Relaxed structures: P4/nmm NdOBr(001) on F-43m TaRuSb(100)

5 cells of NdOBr(001) on 4 of TaRuSb(100), with [2-10] along [01-1]; the film is strained by −4.0% and −4.0% in the plane and +7.3% along its normal. The learned potential PET-MAD placed the film on the substrate, for up to three pairs of terminations. DFT then relaxed up to 6 Å on each side of the interface, with the rest of the substrate held and the rest of the film rigid, and the same atoms of each slab alone.

The interface (30 Br, 30 Nd, 30 O, 32 Ru, 32 Sb and 32 Ta atoms), relaxed in r2SCAN+rVV10:
186
Lattice="0 8.684 0 -8.684 0 0 0 0 61.44" pbc="T T F"
Ru -4.342 2.168 6.552
Ru 0 6.51 6.552
Sb 0 0.266 7.567
Sb -0.002 4.067 7.565
Sb -4.342 4.608 7.567
Sb -4.344 8.409 7.565
Ta -6.376 2.172 7.895
Ta -2.314 2.172 7.896
Ta -6.656 6.514 7.896
Ta -2.034 6.514 7.895
Ru -6.513 0 9.32
Ru -2.172 0.001 9.318
Ru -6.514 4.343 9.318
Ru -2.171 4.342 9.32
Ta -0.001 0.015 10.808
Ta -0.001 4.331 10.808
Ta -4.343 4.357 10.808
Ta -4.343 8.673 10.808
Sb -6.509 2.171 10.866
Sb -2.177 2.17 10.865
Sb -6.519 6.512 10.865
Sb -2.167 6.513 10.866
Ru -4.342 2.171 12.361
Ru 0 2.171 12.361
Ru -4.342 6.513 12.361
Ru 0 6.513 12.361
Sb -4.342 0 13.896
Sb 0 0 13.896
Ta -6.513 2.171 13.896
Ta -2.171 2.171 13.896
Sb -4.342 4.342 13.896
Sb 0 4.342 13.896
Ta -6.513 6.513 13.896
Ta -2.171 6.513 13.896
Ru -6.513 0 15.431
Ru -2.171 0 15.431
Ru -6.513 4.342 15.431
Ru -2.171 4.342 15.431
Ta -4.342 0 16.966
Ta 0 0 16.966
Sb -6.513 2.171 16.966
Sb -2.171 2.171 16.966
Ta -4.342 4.342 16.966
Ta 0 4.342 16.966
Sb -6.513 6.513 16.966
Sb -2.171 6.513 16.966
Ru -4.342 2.171 18.501
Ru 0 2.171 18.501
Ru -4.342 6.513 18.501
Ru 0 6.513 18.501
Sb -4.342 0 20.036
Sb 0 0 20.036
Ta -6.513 2.171 20.036
Ta -2.171 2.171 20.036
Sb -4.342 4.342 20.036
Sb 0 4.342 20.036
Ta -6.513 6.513 20.036
Ta -2.171 6.513 20.036
Ru -6.513 0 21.571
Ru -2.171 0 21.571
Ru -6.513 4.342 21.571
Ru -2.171 4.342 21.571
Ta -4.342 0 23.107
Ta 0 0 23.107
Sb -6.513 2.171 23.107
Sb -2.171 2.171 23.107
Ta -4.342 4.342 23.107
Ta 0 4.342 23.107
Sb -6.513 6.513 23.107
Sb -2.171 6.513 23.107
Ru -4.342 2.171 24.642
Ru 0 2.171 24.642
Ru -4.342 6.513 24.642
Ru 0 6.513 24.642
Sb 0.001 8.683 26.138
Ta -6.502 2.185 26.192
Ta -2.177 2.165 26.206
Sb -4.34 4.343 26.151
Sb -0.003 4.34 26.159
Ta -6.521 6.522 26.196
Ta -2.162 6.506 26.207
Sb -4.333 8.682 26.152
Ru -6.519 0.017 27.668
Ru -2.181 4.332 27.698
Ru -6.502 4.371 27.681
Ru -2.158 8.668 27.689
Ta -8.65 0.145 29.126
Ta -0.048 4.26 29.175
Ta -4.36 4.47 29.163
Ta -4.299 8.577 29.158
Sb -6.258 2.184 29.314
Sb -2.357 2.165 29.4
Sb -6.762 6.537 29.354
Sb -1.969 6.51 29.427
Ru -8.616 2.229 30.488
Ru -4.391 6.577 30.508
Br -3.899 4.063 32.618
Br -0.27 5.765 32.73
Br -5.512 7.605 32.747
Br -2.064 0.526 32.775
Br -7.339 2.325 32.808
Nd -1.202 3.177 34.325
Nd -2.938 6.66 34.322
Nd -4.659 1.444 34.379
Nd -6.426 4.928 34.377
Nd -8.173 8.385 34.389
O -6.412 0.578 35.605
O -0.341 1.446 35.621
O -2.939 2.322 35.601
O -5.548 3.186 35.603
O -8.158 4.048 35.617
O -2.078 4.915 35.574
O -4.677 5.795 35.591
O -7.283 6.658 35.624
O -1.212 7.515 35.62
O -3.805 8.392 35.619
Nd -3.805 4.062 36.838
Nd -2.075 0.579 36.857
Nd -7.286 2.315 36.855
Nd -0.35 5.777 36.85
Nd -5.54 7.525 36.857
Br -4.68 1.446 38.471
Br -1.206 3.183 38.471
Br -6.416 4.92 38.471
Br -2.943 6.657 38.471
Br -8.153 8.393 38.471
Br -2.075 0.578 40.801
Br -7.285 2.314 40.801
Br -3.812 4.051 40.801
Br -0.338 5.788 40.801
Br -5.548 7.525 40.801
Nd -4.681 1.446 42.409
Nd -1.208 3.183 42.409
Nd -6.418 4.919 42.409
Nd -2.944 6.656 42.409
Nd -8.155 8.393 42.409
O -6.419 0.578 43.66
O -0.338 1.446 43.663
O -2.945 2.315 43.66
O -5.549 3.182 43.663
O -8.156 4.051 43.66
O -2.075 4.919 43.663
O -4.682 5.788 43.66
O -7.286 6.656 43.663
O -1.208 7.525 43.66
O -3.812 8.393 43.663
Nd -2.075 0.579 44.914
Nd -7.285 2.316 44.914
Nd -3.812 4.053 44.914
Nd -0.338 5.789 44.914
Nd -5.548 7.526 44.914
Br -4.68 1.446 46.52
Br -1.206 3.183 46.52
Br -6.416 4.92 46.52
Br -2.943 6.657 46.52
Br -8.153 8.393 46.52
Br -2.075 0.578 48.85
Br -7.285 2.314 48.85
Br -3.812 4.051 48.85
Br -0.338 5.788 48.85
Br -5.548 7.525 48.85
Nd -4.681 1.447 50.484
Nd -1.207 3.184 50.484
Nd -6.418 4.921 50.484
Nd -2.944 6.658 50.484
Nd -8.155 8.394 50.484
O -6.414 0.578 51.785
O -0.335 1.446 51.788
O -2.941 2.315 51.785
O -5.545 3.183 51.788
O -8.151 4.052 51.785
O -2.071 4.92 51.788
O -4.678 5.788 51.785
O -7.282 6.656 51.788
O -1.204 7.525 51.785
O -3.808 8.393 51.788
Nd -2.074 0.577 53.088
Nd -7.285 2.314 53.088
Nd -3.811 4.051 53.088
Nd -0.338 5.787 53.088
Nd -5.548 7.524 53.088
Br -4.679 1.446 54.776
Br -1.205 3.183 54.776
Br -6.416 4.92 54.776
Br -2.942 6.656 54.776
Br -8.153 8.393 54.776

The strained slab of P4/nmm NdOBr(001) alone (30 Br, 30 Nd and 30 O atoms), relaxed in r2SCAN+rVV10:
90
Lattice="0 8.684 0 -8.684 0 0 0 0 35.84" pbc="T T F"
Br -2.066 0.566 6.948
Br -7.276 2.302 6.948
Br -3.802 4.039 6.948
Br -0.329 5.776 6.948
Br -5.539 7.513 6.948
Nd -4.671 1.434 8.613
Nd -1.197 3.171 8.613
Nd -6.408 4.908 8.613
Nd -2.934 6.644 8.613
Nd -8.145 8.381 8.613
O -6.408 0.565 9.859
O -0.329 1.434 9.859
O -2.934 2.302 9.859
O -5.539 3.171 9.859
O -8.145 4.039 9.859
O -2.066 4.907 9.859
O -4.671 5.776 9.859
O -7.276 6.644 9.859
O -1.197 7.513 9.859
O -3.803 8.381 9.859
Nd -2.066 0.565 11.107
Nd -7.276 2.302 11.107
Nd -3.803 4.039 11.107
Nd -0.329 5.776 11.107
Nd -5.54 7.513 11.107
Br -4.671 1.433 12.73
Br -1.198 3.17 12.73
Br -6.408 4.907 12.73
Br -2.934 6.644 12.73
Br -8.145 8.381 12.73
Br -2.066 0.565 15.06
Br -7.277 2.301 15.06
Br -3.803 4.038 15.06
Br -0.329 5.775 15.06
Br -5.54 7.512 15.06
Nd -4.673 1.433 16.668
Nd -1.199 3.17 16.668
Nd -6.409 4.906 16.668
Nd -2.936 6.643 16.668
Nd -8.146 8.38 16.668
O -6.41 0.565 17.92
O -0.33 1.433 17.922
O -2.937 2.302 17.92
O -5.54 3.169 17.922
O -8.147 4.038 17.92
O -2.067 4.906 17.922
O -4.674 5.775 17.92
O -7.277 6.643 17.922
O -1.2 7.512 17.92
O -3.804 8.38 17.922
Nd -2.066 0.566 19.173
Nd -7.277 2.303 19.173
Nd -3.803 4.04 19.173
Nd -0.329 5.776 19.173
Nd -5.54 7.513 19.173
Br -4.671 1.433 20.779
Br -1.198 3.17 20.779
Br -6.408 4.907 20.779
Br -2.934 6.644 20.779
Br -8.145 8.381 20.779
Br -2.066 0.565 23.109
Br -7.277 2.301 23.109
Br -3.803 4.038 23.109
Br -0.329 5.775 23.109
Br -5.54 7.512 23.109
Nd -4.673 1.434 24.743
Nd -1.199 3.171 24.743
Nd -6.409 4.908 24.743
Nd -2.936 6.644 24.743
Nd -8.146 8.381 24.743
O -6.406 0.565 26.044
O -0.326 1.433 26.047
O -2.932 2.302 26.044
O -5.537 3.17 26.047
O -8.143 4.039 26.044
O -2.063 4.907 26.047
O -4.669 5.775 26.044
O -7.273 6.643 26.047
O -1.196 7.512 26.044
O -3.8 8.38 26.047
Nd -2.066 0.564 27.347
Nd -7.276 2.301 27.347
Nd -3.803 4.037 27.347
Nd -0.329 5.774 27.347
Nd -5.54 7.511 27.347
Br -4.67 1.433 29.036
Br -1.197 3.17 29.036
Br -6.407 4.907 29.036
Br -2.934 6.643 29.036
Br -8.144 8.38 29.036
